Relaxed structures from a DFT study of these cases:
- tricarbonyl(trimethylenemethane)ruthenium adsorbed on a full inhibitor layer of pivalic acid (bound by tBuCOOH → C5H9O2* + ½ H2; 3.8 per nm²) on bare Ru(0001)
- the reaction Ru(tmm)(CO)3 → C7H5O3Ru* + H* (by C-H scission; Ru(tmm)(CO)3 = tricarbonyl(trimethylenemethane)ruthenium) at a full inhibitor layer of pivalic acid (bound by tBuCOOH → C5H9O2* + ½ H2; 3.8 per nm²) on bare Ru(0001)
- the reaction [C5H9O2]* + Ru(tmm)(CO)3 → [C5H9O2]Ru(tmm)(CO)2* + CO (Ru(tmm)(CO)3 = tricarbonyl(trimethylenemethane)ruthenium) at a full inhibitor layer of pivalic acid (bound by tBuCOOH → C5H9O2* + ½ H2; 3.8 per nm²) on bare Ru(0001)
- tricarbonyl(trimethylenemethane)ruthenium adsorbed on a full inhibitor layer of pivalic acid (bound by tBuCOOH → C5H9O2* + ½ H2; 3.8 per nm²), less one molecule per cell, on bare Ru(0001)
- the reaction Ru(tmm)(CO)3 → C7H5O3Ru* + H* (by C-H scission; Ru(tmm)(CO)3 = tricarbonyl(trimethylenemethane)ruthenium) at a full inhibitor layer of pivalic acid (bound by tBuCOOH → C5H9O2* + ½ H2; 3.8 per nm²), less one molecule per cell, on bare Ru(0001)
- the reaction Ru(tmm)(CO)3 → Ru(tmm)(CO)2* + CO* (Ru(tmm)(CO)3 = tricarbonyl(trimethylenemethane)ruthenium) at a full inhibitor layer of pivalic acid (bound by tBuCOOH → C5H9O2* + ½ H2; 3.8 per nm²), less one molecule per cell, on bare Ru(0001)
- the reaction Ru(tmm)(CO)3 → Ru(tmm)(CO)3* (between the inhibitors; Ru(tmm)(CO)3 = tricarbonyl(trimethylenemethane)ruthenium) at a full inhibitor layer of pivalic acid (bound by tBuCOOH → C5H9O2* + ½ H2; 3.8 per nm²), less one molecule per cell, on bare Ru(0001)
- the reaction [C5H9O2]* + Ru(tmm)(CO)3 → [C5H9O2]Ru(tmm)(CO)2* + CO (Ru(tmm)(CO)3 = tricarbonyl(trimethylenemethane)ruthenium) at a full inhibitor layer of pivalic acid (bound by tBuCOOH → C5H9O2* + ½ H2; 3.8 per nm²), less one molecule per cell, on bare Ru(0001)

They can include metastable forms and reference structures, such as a clean host or a free molecule. Learned potentials proposed many of the starting structures, and made any amorphous part.

A slab (C30H54O12Ru100), relaxed in r2SCAN+rVV10 with the first 50 atoms held:
196
Lattice="13.485 0 0 -6.7425 11.6784 0 0 0 25" pbc="T T F"
Ru 0 1.557 6
Ru 2.697 1.557 6
Ru 5.394 1.557 6
Ru 8.091 1.557 6
Ru 10.788 1.557 6
Ru -1.349 3.893 6
Ru 1.348 3.893 6
Ru 4.045 3.893 6
Ru 6.742 3.893 6
Ru 9.439 3.893 6
Ru -2.697 6.229 6
Ru 0 6.229 6
Ru 2.697 6.229 6
Ru 5.394 6.229 6
Ru 8.091 6.229 6
Ru -4.046 8.564 6
Ru -1.349 8.564 6
Ru 1.348 8.564 6
Ru 4.045 8.564 6
Ru 6.742 8.564 6
Ru -5.394 10.9 6
Ru -2.697 10.9 6
Ru 0 10.9 6
Ru 2.697 10.9 6
Ru 5.394 10.9 6
Ru 1.348 0.779 8.126
Ru 4.045 0.779 8.126
Ru 6.742 0.779 8.126
Ru 9.439 0.779 8.126
Ru 12.136 0.779 8.126
Ru 0 3.114 8.126
Ru 2.697 3.114 8.126
Ru 5.394 3.114 8.126
Ru 8.091 3.114 8.126
Ru 10.788 3.114 8.126
Ru -1.349 5.45 8.126
Ru 1.348 5.45 8.126
Ru 4.045 5.45 8.126
Ru 6.742 5.45 8.126
Ru 9.439 5.45 8.126
Ru -2.697 7.786 8.126
Ru 0 7.786 8.126
Ru 2.697 7.786 8.126
Ru 5.394 7.786 8.126
Ru 8.091 7.786 8.126
Ru -4.046 10.121 8.126
Ru -1.349 10.121 8.126
Ru 1.348 10.121 8.126
Ru 4.045 10.121 8.126
Ru 6.742 10.121 8.126
Ru 0.002 1.568 10.244
Ru 10.787 1.553 10.248
Ru -1.343 3.891 10.249
Ru 1.351 3.893 10.248
Ru 6.736 3.899 10.25
Ru -2.691 6.232 10.243
Ru 0.001 6.218 10.247
Ru 8.085 6.236 10.249
Ru 2.699 1.562 10.253
Ru 5.402 1.565 10.265
Ru 8.089 1.552 10.255
Ru 4.04 3.894 10.259
Ru 9.446 3.885 10.254
Ru 2.697 6.231 10.255
Ru 5.392 6.234 10.262
Ru -4.045 8.565 10.273
Ru -1.355 8.563 10.252
Ru 1.352 8.568 10.26
Ru 4.046 8.569 10.271
Ru 6.736 8.565 10.27
Ru -5.395 10.896 10.265
Ru -2.701 10.896 10.256
Ru 0.002 10.901 10.27
Ru 2.703 10.889 10.264
Ru 5.398 10.891 10.268
Ru 1.363 0.794 12.308
Ru 4.041 0.804 12.266
Ru 6.723 0.802 12.325
Ru 9.417 0.811 12.28
Ru 12.147 0.789 12.282
Ru 0.015 3.148 12.29
Ru 2.683 3.119 12.286
Ru 5.413 3.123 12.325
Ru 8.128 3.135 12.275
Ru 10.777 3.124 12.285
Ru -1.335 5.403 12.291
Ru 1.334 5.445 12.295
Ru 4.036 5.45 12.323
Ru 6.783 5.437 12.278
Ru 9.46 5.385 12.26
Ru -2.706 7.747 12.316
Ru 0.013 7.718 12.267
Ru 2.658 7.78 12.282
Ru 8.103 7.765 12.326
Ru -4.057 10.15 12.337
Ru -1.345 10.099 12.307
Ru 1.321 10.112 12.32
Ru 6.736 10.101 12.286
Ru 5.377 7.769 12.356
Ru 4.05 10.16 12.367
O 12.054 0.79 14.345
O 1.48 0.649 14.369
O 6.371 0.911 14.389
O 5.7 3.045 14.422
O 4.12 5.592 14.395
O -2.931 7.38 14.372
O 8.315 7.42 14.405
O -1.181 9.816 14.374
O 1.06 9.873 14.374
O -4.211 10.347 14.441
O 5.176 7.568 14.463
O 3.966 10.679 14.472
H 8.926 1.401 14.718
C 11.149 0.106 14.912
H 9.007 4.401 14.874
C -4.048 7.079 14.886
H -0.731 7.125 14.922
H 1.043 7.27 14.931
C -0.059 9.6 14.908
C 5.913 1.929 14.982
C 4.579 6.599 15.012
C -4.866 11.289 14.977
H 7.547 5.237 15.413
H 10.876 2.779 15.458
C 0.14 7.34 15.546
H 6.253 10.362 15.513
H 1.808 11.559 15.535
H -2.219 5.122 15.567
C 9.002 0.856 15.675
C 8.554 4.947 15.711
H 3.391 1.67 15.813
H 7.412 9.105 15.917
C 10.462 0.755 16.115
H 3.937 3.304 16.132
C 9.424 6.146 16.103
C 0.002 8.744 16.173
C 7.006 10.061 16.244
H -1.892 11.385 16.189
H 0.013 1.093 16.276
H 0.192 6.567 16.315
H 8.441 1.432 16.407
C 5.468 1.77 16.44
C 10.97 2.171 16.361
H 2.779 5.119 16.395
C -2.669 5.621 16.429
H -2.14 8.63 16.389
H 2.121 9.095 16.428
C -5.369 11.109 16.404
C 4.018 2.275 16.473
C 4.384 6.586 16.533
H 2.234 6.785 16.523
H 4.201 8.751 16.509
H 8.501 4.258 16.556
H 5.298 4.649 16.571
H 12.007 2.21 16.685
H -2.008 6.419 16.744
H -0.226 11.594 16.726
C 5.504 0.305 16.821
C 0.782 0.725 16.947
C 2.981 6.082 16.861
H -3.773 9.739 16.895
H 1.536 1.503 17.049
H 6.756 3.453 17.032
H 6.404 5.948 17.015
C -1.264 8.785 17.014
C 1.212 9.098 17.025
H 10.353 2.624 17.141
C 5.383 5.588 17.104
H 7.905 7.364 17.089
C 4.629 7.964 17.126
H -2.744 4.898 17.243
H 5.696 8.15 17.193
H 6.513 9.942 17.208
H 3.506 10.571 17.215
C 8.848 6.872 17.321
C 6.35 2.536 17.44
C -4.319 10.557 17.355
C 3.829 11.594 17.386
H 3.628 2.2 17.491
H -1.368 9.726 17.545
H 1.098 10.088 17.471
H -3.94 7.629 17.686
H -3.612 11.327 17.654
H 7.178 1.912 17.777
H -1.214 7.994 17.766
H 1.319 8.377 17.839
H 4.851 11.581 17.766
H 5.195 0.199 17.864
H 0.349 0.537 17.934
H 2.884 5.981 17.945
H 8.677 6.154 18.127
H 4.205 8.024 18.132
H 9.929 0.352 18.156
H 5.17 5.418 18.163
H 5.757 2.793 18.32
H -4.812 10.183 18.256

A slab (C37H60O15Ru101), relaxed in r2SCAN+rVV10 with the first 50 atoms held:
213
Lattice="13.485 0 0 -6.7425 11.6784 0 0 0 30" pbc="T T F"
Ru 0 1.557 6
Ru 2.697 1.557 6
Ru 5.394 1.557 6
Ru 8.091 1.557 6
Ru 10.788 1.557 6
Ru -1.349 3.893 6
Ru 1.348 3.893 6
Ru 4.045 3.893 6
Ru 6.742 3.893 6
Ru 9.439 3.893 6
Ru -2.697 6.229 6
Ru 0 6.229 6
Ru 2.697 6.229 6
Ru 5.394 6.229 6
Ru 8.091 6.229 6
Ru -4.046 8.564 6
Ru -1.349 8.564 6
Ru 1.348 8.564 6
Ru 4.045 8.564 6
Ru 6.742 8.564 6
Ru -5.394 10.9 6
Ru -2.697 10.9 6
Ru 0 10.9 6
Ru 2.697 10.9 6
Ru 5.394 10.9 6
Ru 1.348 0.779 8.126
Ru 4.045 0.779 8.126
Ru 6.742 0.779 8.126
Ru 9.439 0.779 8.126
Ru 12.136 0.779 8.126
Ru 0 3.114 8.126
Ru 2.697 3.114 8.126
Ru 5.394 3.114 8.126
Ru 8.091 3.114 8.126
Ru 10.788 3.114 8.126
Ru -1.349 5.45 8.126
Ru 1.348 5.45 8.126
Ru 4.045 5.45 8.126
Ru 6.742 5.45 8.126
Ru 9.439 5.45 8.126
Ru -2.697 7.786 8.126
Ru 0 7.786 8.126
Ru 2.697 7.786 8.126
Ru 5.394 7.786 8.126
Ru 8.091 7.786 8.126
Ru -4.046 10.121 8.126
Ru -1.349 10.121 8.126
Ru 1.348 10.121 8.126
Ru 4.045 10.121 8.126
Ru 6.742 10.121 8.126
Ru 8.095 1.549 10.242
Ru 5.397 1.56 10.246
Ru 1.343 3.895 10.224
Ru 6.74 3.894 10.237
Ru 2.703 6.233 10.25
Ru 5.398 6.235 10.242
Ru 8.097 6.231 10.248
Ru 4.045 8.57 10.247
Ru 2.698 10.896 10.248
Ru 0.006 1.569 10.278
Ru 2.694 1.562 10.274
Ru 10.795 1.558 10.253
Ru -1.345 3.891 10.273
Ru 4.031 3.897 10.263
Ru 9.447 3.888 10.262
Ru -2.695 6.234 10.264
Ru 0 6.229 10.255
Ru -4.035 8.565 10.269
Ru -1.362 8.567 10.264
Ru 1.349 8.569 10.261
Ru 6.738 8.571 10.256
Ru -5.393 10.899 10.263
Ru -2.697 10.897 10.257
Ru 0.003 10.892 10.265
Ru 5.402 10.897 10.25
Ru 1.359 0.739 12.343
Ru 4.053 0.807 12.269
Ru 6.725 0.792 12.304
Ru 9.429 0.759 12.256
Ru 12.122 0.759 12.304
Ru 2.696 3.106 12.321
Ru 5.425 3.124 12.273
Ru 8.082 3.138 12.268
Ru 10.792 3.083 12.331
Ru -1.365 5.448 12.31
Ru 6.782 5.442 12.255
Ru 9.456 5.402 12.268
Ru 4.104 5.469 12.312
Ru -0.003 7.753 12.285
Ru 2.688 7.807 12.293
Ru 5.383 7.786 12.326
Ru 8.097 7.776 12.291
Ru -4.04 10.137 12.323
Ru -1.343 10.113 12.315
Ru 1.334 10.129 12.348
Ru 4.038 10.109 12.273
Ru 6.709 10.11 12.277
Ru 0.014 3.142 12.368
Ru 1.36 5.481 12.367
Ru -2.719 7.746 12.356
H 1.369 6.965 13.374
C 1.313 4.082 13.828
H 2.28 3.522 14.143
O 6.159 3.181 14.262
O 8.17 7.537 14.348
O 1.389 0.428 14.426
O 11.733 0.67 14.367
O 6.34 0.959 14.373
O 10.728 2.671 14.398
O 4.433 5.54 14.404
O 5.283 7.612 14.418
O -1.197 10.046 14.389
O 1.045 10.154 14.425
O -4.109 10.251 14.416
O -3.086 7.355 14.452
C 0.303 3.865 14.836
H -0.684 5.815 14.819
C 11.019 1.554 14.923
C 6.045 2.068 14.88
C 9.24 7.199 14.937
H 9.765 4.636 15.032
H 8.005 4.873 14.995
C 4.722 6.632 14.984
C -0.082 9.968 14.98
C -4.846 11.095 14.999
H 8.609 0.508 15.121
H 0.544 7.61 15.053
H 2.579 7.846 15.192
H 3.489 1.8 15.259
C -0.683 4.824 15.27
H 3.926 3.51 15.431
H -1.179 7.747 15.414
H 8.548 2.236 15.523
H -1.663 4.419 15.484
H 2.236 6.137 15.51
H 6.195 10.578 15.461
C 8.899 4.941 15.624
H 7.072 9.041 15.59
H 1.186 2.094 15.672
C 0.364 2.779 15.781
C -0.178 7.856 15.827
C 8.844 1.252 15.886
C 3.953 2.538 15.921
C 2.657 7.048 15.94
H -0.581 2.285 15.966
H 3.773 10.774 15.976
C 6.867 9.987 16.086
H 4.82 0.045 16.248
C 10.328 1.225 16.241
C 5.393 2.117 16.243
C 9.054 6.355 16.202
H 6.914 6.639 16.268
C -0.046 9.295 16.348
H 8.78 4.233 16.445
C 4.107 6.858 16.363
H 4.561 8.964 16.366
C -5.337 10.759 16.403
H 2.112 9.553 16.536
H 6.247 4.069 16.642
H -0.075 7.144 16.637
H -4.016 9.056 16.567
H -2.144 9.427 16.646
H -2.307 6.198 16.661
C 3.965 11.526 16.741
H 8.262 1.005 16.774
H 3.378 2.569 16.844
H 2.079 7.348 16.803
C 5.342 0.755 16.888
H 10.592 3.268 16.947
H 3.887 4.772 16.934
C 7.765 6.674 16.946
H 0.209 0.812 16.965
H 6.37 9.789 17.032
H 5.016 11.485 17.013
H 6.342 0.369 17.074
C 6.102 3.119 17.15
C 4.568 8.125 17.051
C 1.211 9.625 17.131
Ru 0.553 4.415 17.153
C -3.25 6.406 17.16
C -4.385 9.875 17.176
C 1.073 0.258 17.308
C 10.644 2.248 17.32
C -1.251 9.443 17.252
H 1.917 0.938 17.415
C 4.221 5.714 17.353
H 7.793 7.654 17.415
H 7.076 2.735 17.457
H 5.569 8.006 17.457
H -3.544 10.455 17.547
H 1.141 10.647 17.509
H -3.175 7.379 17.644
H 3.376 11.283 17.627
H 11.64 2.069 17.724
H 5.243 5.607 17.709
H 7.623 5.927 17.731
H 4.817 0.824 17.844
H 10.086 5.658 17.943
H 3.891 8.342 17.881
H -1.276 8.583 17.925
H -1.231 10.333 17.873
H 5.505 3.284 18.049
H 1.295 8.971 18.001
H -4.905 9.467 18.046
H 9.936 2.149 18.148
H 3.597 5.946 18.219
C 0.852 6.002 18.224
C 1.759 3.525 18.33
C -0.858 4.177 18.335
H -5.901 11.541 18.301
O 2.381 2.986 19.131
O 0.988 6.759 19.078
O -1.581 4.159 19.231

A slab (C37H60O15Ru101), relaxed in r2SCAN+rVV10 with the first 50 atoms held:
213
Lattice="13.485 0 0 -6.7425 11.6784 0 0 0 30" pbc="T T F"
Ru 0 1.557 6
Ru 2.697 1.557 6
Ru 5.394 1.557 6
Ru 8.091 1.557 6
Ru 10.788 1.557 6
Ru -1.349 3.893 6
Ru 1.348 3.893 6
Ru 4.045 3.893 6
Ru 6.742 3.893 6
Ru 9.439 3.893 6
Ru -2.697 6.229 6
Ru 0 6.229 6
Ru 2.697 6.229 6
Ru 5.394 6.229 6
Ru 8.091 6.229 6
Ru -4.046 8.564 6
Ru -1.349 8.564 6
Ru 1.348 8.564 6
Ru 4.045 8.564 6
Ru 6.742 8.564 6
Ru -5.394 10.9 6
Ru -2.697 10.9 6
Ru 0 10.9 6
Ru 2.697 10.9 6
Ru 5.394 10.9 6
Ru 1.348 0.779 8.126
Ru 4.045 0.779 8.126
Ru 6.742 0.779 8.126
Ru 9.439 0.779 8.126
Ru 12.136 0.779 8.126
Ru 0 3.114 8.126
Ru 2.697 3.114 8.126
Ru 5.394 3.114 8.126
Ru 8.091 3.114 8.126
Ru 10.788 3.114 8.126
Ru -1.349 5.45 8.126
Ru 1.348 5.45 8.126
Ru 4.045 5.45 8.126
Ru 6.742 5.45 8.126
Ru 9.439 5.45 8.126
Ru -2.697 7.786 8.126
Ru 0 7.786 8.126
Ru 2.697 7.786 8.126
Ru 5.394 7.786 8.126
Ru 8.091 7.786 8.126
Ru -4.046 10.121 8.126
Ru -1.349 10.121 8.126
Ru 1.348 10.121 8.126
Ru 4.045 10.121 8.126
Ru 6.742 10.121 8.126
Ru -1.336 3.878 10.232
Ru 1.348 3.88 10.211
Ru 6.74 3.891 10.241
Ru -2.705 6.242 10.236
Ru 0.004 6.229 10.242
Ru 2.711 6.236 10.246
Ru 5.404 6.237 10.248
Ru 8.089 6.228 10.244
Ru 8.089 1.547 10.251
Ru 0.009 1.577 10.278
Ru 2.695 1.558 10.271
Ru 5.401 1.555 10.252
Ru 10.794 1.556 10.256
Ru 4.04 3.892 10.257
Ru 9.446 3.882 10.256
Ru -4.038 8.567 10.267
Ru -1.366 8.563 10.254
Ru 1.355 8.571 10.256
Ru 4.052 8.578 10.266
Ru 6.731 8.574 10.259
Ru -5.397 10.899 10.271
Ru -2.7 10.894 10.258
Ru 0.002 10.89 10.27
Ru 2.7 10.885 10.267
Ru 5.394 10.9 10.281
Ru 9.449 5.396 12.25
Ru 1.355 0.752 12.344
Ru 4.045 0.796 12.269
Ru 6.727 0.774 12.307
Ru 9.413 0.805 12.272
Ru 12.127 0.797 12.321
Ru 2.726 3.085 12.311
Ru 5.426 3.102 12.294
Ru 8.123 3.127 12.267
Ru 10.768 3.103 12.287
Ru -1.362 5.437 12.287
Ru 6.784 5.433 12.265
Ru 1.384 5.515 12.324
Ru 4.11 5.451 12.296
Ru -2.726 7.727 12.337
Ru -0.005 7.74 12.265
Ru 2.689 7.788 12.286
Ru 5.378 7.773 12.341
Ru 8.086 7.773 12.287
Ru -4.051 10.137 12.329
Ru -1.357 10.084 12.316
Ru 1.31 10.098 12.341
Ru 6.729 10.106 12.286
Ru 4.041 10.169 12.376
Ru -0.011 3.133 12.451
H 1.388 6.967 13.379
C 1.415 4.086 13.761
H 2.413 3.688 14.17
C -0.968 4.207 14.168
H -1.094 5.351 14.16
O 5.883 3.023 14.337
O 8.137 7.434 14.338
O 1.332 0.467 14.426
O 6.36 0.838 14.359
O 11.854 0.886 14.4
O 4.442 5.442 14.362
O -3.124 7.202 14.4
O 5.199 7.545 14.437
O -1.248 9.772 14.387
O 0.991 9.786 14.407
O -4.195 10.263 14.409
O 3.927 10.663 14.474
H -1.796 3.788 14.738
C 0.348 3.836 14.685
H 9.391 4.405 14.81
C 5.968 1.898 14.92
C 9.205 7.027 14.888
C 11.045 0.093 14.971
H 8.84 1.511 15.034
H 7.671 4.779 15.042
C 4.696 6.522 14.981
C -0.136 9.564 14.952
C -4.933 11.115 14.99
H 0.481 7.059 15.068
H -1.244 7.207 15.409
H 2.334 7.247 15.411
H 3.46 1.501 15.459
C 8.647 4.757 15.537
H 6.127 10.386 15.47
H 1.736 11.508 15.457
H 7.133 8.947 15.62
H 3.839 3.203 15.721
C 8.91 0.753 15.828
H 2.396 5.517 15.752
C -0.247 7.345 15.821
H 1.447 2.564 15.924
C 0.542 3.158 15.926
H 10.878 2.675 16
C 3.945 2.206 16.143
C 9.028 6.13 16.114
C 2.65 6.505 16.143
C 6.854 9.879 16.105
H -0.326 2.57 16.186
H -1.827 11.414 16.224
C 10.366 0.573 16.26
C 5.42 1.824 16.329
H 8.608 4.024 16.347
C -0.116 8.808 16.29
H 4.351 8.769 16.342
H -2.381 5.533 16.358
C 4.147 6.62 16.407
H 6.981 6.747 16.413
C -5.421 10.772 16.391
H 2.038 9.027 16.455
H -2.224 8.989 16.625
H -4.076 9.11 16.639
H 0.054 0.803 16.678
H 8.332 1.113 16.679
H -0.143 6.669 16.683
C 10.864 1.911 16.774
H 6.336 3.737 16.801
H 6.492 0.051 16.947
C 5.469 0.415 16.87
C -3.193 5.975 16.934
H 4.282 4.535 16.977
C 7.886 6.607 17
C 4.468 7.953 17.049
H 3.44 2.157 17.105
H 2.11 6.686 17.071
C 1.149 9.128 17.066
H 6.374 9.659 17.055
H 3.387 10.27 17.118
C 0.855 0.29 17.198
H 11.85 1.832 17.225
C -1.309 9.025 17.201
C -4.399 9.99 17.189
C 6.153 2.777 17.272
H -2.85 6.929 17.33
H 1.658 0.996 17.398
C 4.543 5.511 17.364
H 5.491 7.957 17.418
H 1.104 10.156 17.428
H -3.529 10.6 17.422
C 3.74 11.25 17.403
H 8.123 7.543 17.501
H 10.19 2.248 17.564
H 7.11 2.354 17.58
H 5.601 5.537 17.605
Ru 0.669 4.523 17.748
H 4.774 11.169 17.743
H 10.083 5.315 17.776
H 7.704 5.853 17.769
H -1.258 9.956 17.755
H 5.023 0.404 17.868
H 3.808 8.111 17.905
H -1.32 8.218 17.937
H 1.228 8.482 17.942
H -4.847 9.671 18.132
H 5.554 2.935 18.171
H -6.263 11.614 18.162
H 3.139 11.602 18.245
H 3.987 5.657 18.294
C -1.037 4.192 18.422
C 2.044 3.536 18.56
O -1.907 3.872 19.12
C 0.849 5.811 19.097
O 2.657 2.891 19.304
O 0.974 6.632 19.895

A slab (C30H54O12Ru100), relaxed in r2SCAN+rVV10 with the first 50 atoms held:
196
Lattice="13.485 0 0 -6.7425 11.6784 0 0 0 25" pbc="T T F"
Ru 0 1.557 6
Ru 2.697 1.557 6
Ru 5.394 1.557 6
Ru 8.091 1.557 6
Ru 10.788 1.557 6
Ru -1.349 3.893 6
Ru 1.348 3.893 6
Ru 4.045 3.893 6
Ru 6.742 3.893 6
Ru 9.439 3.893 6
Ru -2.697 6.229 6
Ru 0 6.229 6
Ru 2.697 6.229 6
Ru 5.394 6.229 6
Ru 8.091 6.229 6
Ru -4.046 8.564 6
Ru -1.349 8.564 6
Ru 1.348 8.564 6
Ru 4.045 8.564 6
Ru 6.742 8.564 6
Ru -5.394 10.9 6
Ru -2.697 10.9 6
Ru 0 10.9 6
Ru 2.697 10.9 6
Ru 5.394 10.9 6
Ru 1.348 0.779 8.126
Ru 4.045 0.779 8.126
Ru 6.742 0.779 8.126
Ru 9.439 0.779 8.126
Ru 12.136 0.779 8.126
Ru 0 3.114 8.126
Ru 2.697 3.114 8.126
Ru 5.394 3.114 8.126
Ru 8.091 3.114 8.126
Ru 10.788 3.114 8.126
Ru -1.349 5.45 8.126
Ru 1.348 5.45 8.126
Ru 4.045 5.45 8.126
Ru 6.742 5.45 8.126
Ru 9.439 5.45 8.126
Ru -2.697 7.786 8.126
Ru 0 7.786 8.126
Ru 2.697 7.786 8.126
Ru 5.394 7.786 8.126
Ru 8.091 7.786 8.126
Ru -4.046 10.121 8.126
Ru -1.349 10.121 8.126
Ru 1.348 10.121 8.126
Ru 4.045 10.121 8.126
Ru 6.742 10.121 8.126
Ru 0.001 1.568 10.245
Ru 10.787 1.554 10.246
Ru -1.343 3.891 10.249
Ru 1.351 3.892 10.247
Ru -2.692 6.233 10.243
Ru 0 6.219 10.247
Ru 8.085 6.236 10.249
Ru 2.698 1.563 10.254
Ru 5.402 1.565 10.265
Ru 8.086 1.553 10.254
Ru 4.04 3.894 10.259
Ru 6.737 3.9 10.251
Ru 9.445 3.885 10.253
Ru 2.698 6.231 10.255
Ru 5.393 6.235 10.261
Ru -4.045 8.565 10.273
Ru -1.356 8.564 10.253
Ru 1.352 8.569 10.261
Ru 4.046 8.569 10.271
Ru 6.736 8.566 10.27
Ru -5.396 10.897 10.265
Ru -2.702 10.896 10.256
Ru 0.001 10.902 10.271
Ru 2.703 10.889 10.264
Ru 5.396 10.892 10.268
Ru 1.363 0.796 12.31
Ru 4.038 0.804 12.265
Ru 6.722 0.804 12.326
Ru 9.417 0.812 12.279
Ru 12.145 0.791 12.282
Ru 0.013 3.149 12.291
Ru 2.682 3.119 12.286
Ru 5.41 3.121 12.325
Ru 8.126 3.136 12.275
Ru 10.778 3.125 12.285
Ru -1.336 5.405 12.291
Ru 1.335 5.445 12.293
Ru 6.784 5.437 12.278
Ru 9.457 5.385 12.26
Ru 4.037 5.452 12.319
Ru -2.708 7.747 12.318
Ru 0.012 7.719 12.267
Ru 2.657 7.779 12.283
Ru 8.101 7.766 12.326
Ru -4.058 10.149 12.337
Ru -1.347 10.1 12.309
Ru 1.32 10.112 12.32
Ru 6.735 10.103 12.286
Ru 5.377 7.771 12.356
Ru 4.049 10.161 12.368
O 12.055 0.788 14.344
O 1.477 0.645 14.374
O 6.377 0.913 14.393
O 5.66 3.032 14.425
O 4.128 5.593 14.39
O -2.937 7.376 14.375
O 8.309 7.413 14.405
O -1.182 9.817 14.377
O 1.06 9.868 14.374
O -4.21 10.345 14.439
O 5.176 7.574 14.463
O 3.976 10.671 14.472
H 8.937 1.398 14.712
C 11.153 0.1 14.911
H 9.002 4.403 14.873
C -4.054 7.075 14.889
H -0.747 7.124 14.931
H 1.026 7.262 14.925
C -0.059 9.597 14.909
C 5.902 1.923 14.986
C 4.584 6.6 15.01
C -4.866 11.285 14.978
H 7.54 5.228 15.424
H 10.869 2.777 15.463
C 0.13 7.337 15.549
H 6.256 10.357 15.511
H 1.815 11.551 15.523
H -2.222 5.124 15.578
C 9.008 0.849 15.668
C 8.55 4.942 15.716
H 3.393 1.657 15.824
H 7.411 9.096 15.91
C 10.466 0.747 16.113
C 9.417 6.145 16.108
H 3.926 3.287 16.186
C 0.001 8.742 16.174
C 7.008 10.053 16.24
H -1.873 11.371 16.198
H 0.009 1.077 16.303
H 0.184 6.566 16.32
H 8.442 1.425 16.398
C 5.47 1.76 16.448
C 10.971 2.164 16.362
H 2.781 5.113 16.39
C -2.676 5.623 16.438
H -2.138 8.625 16.396
H 2.122 9.085 16.42
C -5.366 11.097 16.405
C 4.017 2.249 16.498
C 4.383 6.583 16.53
H 2.237 6.781 16.466
H 4.186 8.745 16.519
H 8.506 4.25 16.559
H 5.299 4.647 16.564
H 12.011 2.206 16.678
H -0.207 11.591 16.73
C 5.521 0.295 16.829
C 2.974 6.086 16.84
H -2.018 6.421 16.754
H -3.768 9.723 16.876
C 0.789 0.708 16.961
H 6.751 3.453 17.027
H 6.395 5.942 17.045
C -1.261 8.784 17.019
C 1.216 9.09 17.022
H 1.541 1.489 17.058
H 10.359 2.61 17.15
C 5.372 5.58 17.109
H 7.896 7.367 17.086
C 4.625 7.958 17.128
H 5.692 8.152 17.187
H 6.514 9.931 17.204
H 3.515 10.561 17.21
H -2.752 4.9 17.253
C 8.835 6.87 17.324
C -4.312 10.536 17.348
C 6.352 2.536 17.441
C 3.837 11.584 17.382
H 3.632 2.143 17.515
H -1.367 9.726 17.548
H 1.107 10.081 17.468
H -3.952 7.622 17.696
H -3.604 11.303 17.652
H 7.186 1.919 17.778
H -1.208 7.994 17.772
H 1.325 8.37 17.835
H 4.862 11.571 17.756
H 5.215 0.188 17.873
H 2.852 6.008 17.923
H 0.37 0.515 17.952
H 8.654 6.151 18.127
H 4.21 8.009 18.138
H 9.942 0.339 18.157
H 5.138 5.396 18.16
H -4.803 10.152 18.246
H 5.761 2.793 18.322
